Relaxed structures from a DFT study of acetylacetone (enol) adsorbed on a free monolayer of WSe2

They can include metastable forms and reference structures, such as a clean host or a free molecule. Learned potentials proposed many of the starting structures, and made any amorphous part.

A slab (C5H8O2Se32W16), relaxed in r2SCAN+rVV10 with the first atom held:
63
Lattice="13.1999 0 0 -6.5999 11.4314 0 0 0 24" pbc="T T F"
Se 1.65 0.953 5
Se 4.95 0.954 5.004
Se 8.248 0.955 5.001
Se 11.549 0.956 4.994
Se -0.001 3.816 5.001
Se 3.299 3.813 5.004
Se 6.6 3.813 5.005
Se 9.899 3.815 5.001
Se -1.651 6.672 5.007
Se 1.648 6.67 5.005
Se 4.95 6.67 5.004
Se 8.251 6.67 5.006
Se -3.3 9.528 5.007
Se -0.002 9.528 5.007
Se 3.297 9.527 5.001
Se 6.602 9.527 5.001
W -0.002 1.908 6.661
W 3.3 1.907 6.666
W 6.6 1.907 6.668
W 9.9 1.909 6.663
W -1.652 4.764 6.669
W 1.648 4.764 6.669
W 4.949 4.765 6.669
W 8.251 4.764 6.67
W -3.301 7.623 6.672
W -0.001 7.623 6.671
W 3.299 7.622 6.667
W 6.599 7.623 6.668
W -4.951 10.482 6.668
W -1.651 10.482 6.671
W 1.65 10.483 6.667
W 4.95 10.482 6.66
Se 1.646 0.96 8.328
Se 4.949 0.957 8.334
Se 8.253 0.959 8.33
Se 11.549 0.954 8.32
Se -0.003 3.808 8.333
Se 3.299 3.812 8.333
Se 6.6 3.812 8.334
Se 9.901 3.808 8.335
Se -1.651 6.668 8.335
Se 1.65 6.67 8.334
Se 4.949 6.671 8.333
Se 8.248 6.669 8.335
Se -3.303 9.53 8.335
Se 0.001 9.53 8.335
Se 3.304 9.53 8.328
Se 6.594 9.531 8.33
H 2.13 10.422 11.023
H -5.252 11.022 10.955
O 10.299 1.645 11.407
H 11.816 1.821 11.392
O -0.424 1.467 11.468
C 10.218 0.412 11.614
C 12.634 0.172 11.661
H 8.086 0.518 11.677
C 4.788 11.027 11.718
C -5.892 10.857 11.825
C 2.27 11.203 11.775
H 7.134 9.791 11.95
H 4.698 9.963 11.884
H -5.354 11.246 12.693
H 2.201 10.718 12.752

A slab (C5H8O2Se32W16), relaxed in r2SCAN+rVV10 with the first atom held:
63
Lattice="13.1999 0 0 -6.5999 11.4314 0 0 0 24" pbc="T T F"
Se 1.65 0.953 5
Se 4.952 0.954 5.007
Se 8.249 0.955 5.009
Se 11.548 0.954 5.004
Se 0 3.817 5.003
Se 3.301 3.815 5.005
Se 6.601 3.813 5.008
Se 9.899 3.815 5.007
Se -1.65 6.675 5.009
Se 1.65 6.674 5.009
Se 4.95 6.673 5.008
Se 8.251 6.673 5.009
Se -3.299 9.529 5.008
Se 0 9.53 5.011
Se 3.3 9.529 5.01
Se 6.6 9.529 5.007
W 0.001 1.909 6.664
W 3.299 1.907 6.667
W 6.599 1.908 6.673
W 9.9 1.909 6.67
W -1.65 4.767 6.67
W 1.651 4.766 6.67
W 4.951 4.767 6.671
W 8.25 4.767 6.673
W -3.3 7.626 6.675
W 0 7.624 6.675
W 3.301 7.624 6.675
W 6.6 7.625 6.673
W -4.95 10.483 6.67
W -1.651 10.482 6.674
W 1.65 10.482 6.675
W 4.952 10.482 6.672
Se 1.649 0.958 8.329
Se 4.946 0.957 8.338
Se 8.251 0.957 8.338
Se 11.554 0.96 8.331
Se -0.001 3.811 8.331
Se 3.302 3.809 8.332
Se 6.599 3.814 8.337
Se 9.901 3.814 8.336
Se -1.65 6.671 8.338
Se 1.651 6.669 8.338
Se 4.951 6.671 8.338
Se 8.25 6.672 8.338
Se -3.303 9.533 8.34
Se -0.001 9.53 8.339
Se 3.302 9.531 8.339
Se 6.604 9.531 8.337
H 1.979 4.441 10.919
H 5.373 10.313 11.036
H 2.153 0.938 11.515
O -5.452 11.245 11.514
H 11.116 0.351 11.579
C 0.079 0.465 11.612
C 0.081 1.892 11.645
O 2.421 1.933 11.564
C 1.277 2.575 11.643
H -0.847 2.44 11.715
C 5.385 11.147 11.739
C 1.393 4.051 11.755
H 0.417 4.529 11.769
H 1.937 4.302 12.669
H 5.331 10.721 12.744

A slab (C5H8O2Se32W16), relaxed in r2SCAN+rVV10 with the first atom held:
63
Lattice="13.1999 0 0 -6.5999 11.4314 0 0 0 24" pbc="T T F"
Se 1.65 0.953 5
Se 4.947 0.952 5.002
Se 8.245 0.954 4.996
Se 11.547 0.955 4.994
Se -0.003 3.813 5.001
Se 3.298 3.811 5.003
Se 6.598 3.811 5.003
Se 9.896 3.812 5.001
Se -1.654 6.668 5.004
Se 1.645 6.668 5.001
Se 4.949 6.667 5.002
Se 8.248 6.667 5.004
Se -3.302 9.526 5.003
Se -0.006 9.525 4.999
Se 3.296 9.526 4.994
Se 6.601 9.524 4.998
W -0.002 1.906 6.661
W 3.298 1.905 6.667
W 6.598 1.905 6.665
W 9.894 1.905 6.662
W -1.654 4.762 6.667
W 1.647 4.763 6.666
W 4.948 4.763 6.668
W 8.249 4.762 6.669
W -3.303 7.621 6.669
W -0.004 7.623 6.666
W 3.297 7.621 6.661
W 6.597 7.622 6.666
W -4.953 10.479 6.666
W -1.652 10.479 6.667
W 1.645 10.481 6.66
W 4.949 10.478 6.656
Se 11.545 0.949 8.317
Se 1.645 0.953 8.33
Se 4.949 0.953 8.332
Se 8.248 0.951 8.329
Se -0.003 3.809 8.33
Se 3.297 3.811 8.332
Se 6.598 3.809 8.332
Se 9.898 3.805 8.334
Se -1.653 6.668 8.332
Se 1.648 6.67 8.329
Se 4.945 6.671 8.331
Se 8.246 6.668 8.333
Se -3.303 9.527 8.332
Se 0.001 9.528 8.332
Se 3.298 9.531 8.317
Se 6.593 9.529 8.33
H 2.792 8.099 11.037
H -0.198 1.22 11.299
H -1.259 2.66 11.258
H 8.891 0.142 11.447
O 9.783 1.363 11.434
O 2.123 10.561 11.523
C 10.904 0.828 11.612
C 12.122 1.697 11.733
C 3.32 10.044 11.697
C 4.439 10.843 11.736
H 4.363 8.184 11.875
C 3.345 8.567 11.855
H 5.413 10.396 11.875
H -0.872 1.87 12.794
H 2.836 8.293 12.782

A slab (C5H8O2Se32W16), relaxed in r2SCAN+rVV10 with the first atom held:
63
Lattice="13.1999 0 0 -6.5999 11.4314 0 0 0 24" pbc="T T F"
Se 1.65 0.953 5
Se 4.951 0.953 5.004
Se 8.248 0.953 5.008
Se 11.545 0.951 5.002
Se -0.001 3.814 4.999
Se 3.301 3.813 5
Se 6.599 3.811 5.007
Se 9.896 3.811 5.006
Se -1.652 6.672 5.005
Se 1.649 6.671 5.005
Se 4.948 6.67 5.008
Se 8.247 6.669 5.008
Se -3.3 9.527 5.006
Se -0.001 9.528 5.008
Se 3.297 9.526 5.009
Se 6.596 9.526 5.006
W -0.003 1.906 6.661
W 3.301 1.909 6.664
W 6.598 1.906 6.672
W 9.899 1.905 6.671
W -1.652 4.765 6.665
W 1.652 4.764 6.666
W 4.947 4.763 6.67
W 8.248 4.764 6.672
W -3.302 7.622 6.671
W 0 7.621 6.671
W 3.298 7.621 6.673
W 6.598 7.622 6.672
W -4.952 10.48 6.666
W -1.651 10.482 6.671
W 1.649 10.48 6.673
W 4.948 10.48 6.671
Se 1.648 0.959 8.321
Se 4.945 0.956 8.337
Se 8.248 0.954 8.337
Se 11.553 0.956 8.335
Se 0 3.809 8.32
Se 3.298 3.81 8.335
Se 6.597 3.811 8.336
Se 9.901 3.812 8.335
Se -1.652 6.668 8.334
Se 1.648 6.664 8.338
Se 4.948 6.667 8.337
Se 8.248 6.67 8.336
Se -3.303 9.53 8.335
Se -0.002 9.527 8.336
Se 3.299 9.527 8.337
Se 6.599 9.529 8.335
H -4.871 10.891 11.025
H -0.181 5.685 11.218
H -1.399 4.375 11.266
H 2.573 2.855 11.506
O 1.82 4.167 11.479
O 2.626 1.829 11.57
C 0.642 3.756 11.608
C 1.373 1.444 11.686
C 0.348 2.36 11.698
C -0.474 4.755 11.703
H -0.674 2.021 11.79
H 6.729 11.137 11.771
C -5.418 11.408 11.817
H -0.667 4.967 12.759
H -5 11.07 12.768
